Relaxed structures from a DFT study of these cases:
- the reaction SiMe3(NHSiMe3) → Si2C5H16N* + CH3* (SiMe3(NHSiMe3) = hexamethyldisilazane) on bare W(110)
- the reaction SiMe3(NHSiMe3) → hmds* + H* (by N-H scission; SiMe3(NHSiMe3) = hexamethyldisilazane) on bare W(110)
- the reaction SiMe3(NHSiMe3) → SiMe3* + NHSiMe3* (SiMe3(NHSiMe3) = hexamethyldisilazane) on bare W(110)
- hexamethyldisilazane adsorbed on bare W(110)
- the reaction SiMe3(NHSiMe3) → C6H18NSi2* + H* (by C-H scission; SiMe3(NHSiMe3) = hexamethyldisilazane) on bare W(110)

They can include metastable forms and reference structures, such as a clean host or a free molecule. Learned potentials proposed many of the starting structures, and made any amorphous part.

A slab (C6H19NSi2W64), relaxed in r2SCAN+rVV10 with the first 32 atoms held:
92
Lattice="10.9511 0 0 -3.6504 10.3248 0 0 0 30" pbc="T T F"
W 0.913 1.291 6
W 3.65 1.291 6
W 6.388 1.291 6
W 9.126 1.291 6
W 0 3.872 6
W 2.738 3.872 6
W 5.476 3.872 6
W 8.213 3.872 6
W -0.913 6.453 6
W 1.825 6.453 6
W 4.563 6.453 6
W 7.301 6.453 6
W -1.825 9.034 6
W 0.913 9.034 6
W 3.65 9.034 6
W 6.388 9.034 6
W 0 0 8.235
W 2.738 0 8.235
W 5.476 0 8.235
W 8.213 0 8.235
W -0.913 2.581 8.235
W 1.825 2.581 8.235
W 4.563 2.581 8.235
W 7.301 2.581 8.235
W -1.825 5.162 8.235
W 0.913 5.162 8.235
W 3.65 5.162 8.235
W 6.388 5.162 8.235
W -2.738 7.744 8.235
W 0 7.744 8.235
W 2.738 7.744 8.235
W 5.476 7.744 8.235
W 0.92 1.303 10.449
W 4.552 6.444 10.45
W 3.653 1.291 10.474
W 6.387 1.295 10.474
W 9.13 1.29 10.477
W -0.007 3.881 10.48
W 2.74 3.87 10.464
W 5.474 3.87 10.472
W 8.212 3.878 10.474
W -0.928 6.463 10.509
W 1.809 6.463 10.488
W 7.303 6.45 10.495
W -1.816 9.029 10.5
W 0.907 9.033 10.474
W 3.65 9.03 10.478
W 6.402 9.026 10.475
W 5.465 0.011 12.634
W 8.149 0.051 12.619
W 10.032 2.539 12.609
W 1.812 2.56 12.616
W 4.547 2.588 12.637
W 7.289 2.584 12.634
W 0.934 5.141 12.601
W 3.665 5.176 12.612
W 6.382 5.167 12.633
W 2.77 7.767 12.622
W -0.91 10.318 12.631
W 9.105 5.144 12.746
W 5.486 7.752 12.651
W 7.303 10.313 12.657
W -2.733 7.732 12.773
W 0.016 7.746 12.805
C 6.768 8.776 14.327
H 9.427 4.104 14.606
H 5.706 8.436 14.591
H 6.715 9.893 14.588
Si -1.586 6.791 14.94
H 1.407 4.647 15.098
N 0.092 7.482 15.092
H 3.359 7.977 15.089
H 7.345 8.383 15.152
H -0.032 8.474 15.315
C -1.539 4.931 15.368
H 2.966 5.096 15.748
C 1.891 5.16 15.942
H -0.652 4.722 15.969
H 8.513 4.726 15.952
C 2.812 8.104 16.035
H 2.512 9.153 16.096
Si 1.376 6.937 16.209
H 7.508 7.071 16.623
C -2.399 7.389 16.557
H -2.35 8.472 16.698
H 1.676 4.558 16.83
H 3.538 7.908 16.831
H -1.866 6.922 17.386
C 0.756 7.093 17.97
H 0.015 6.333 18.225
H 0.324 8.074 18.18
H 1.605 6.955 18.646
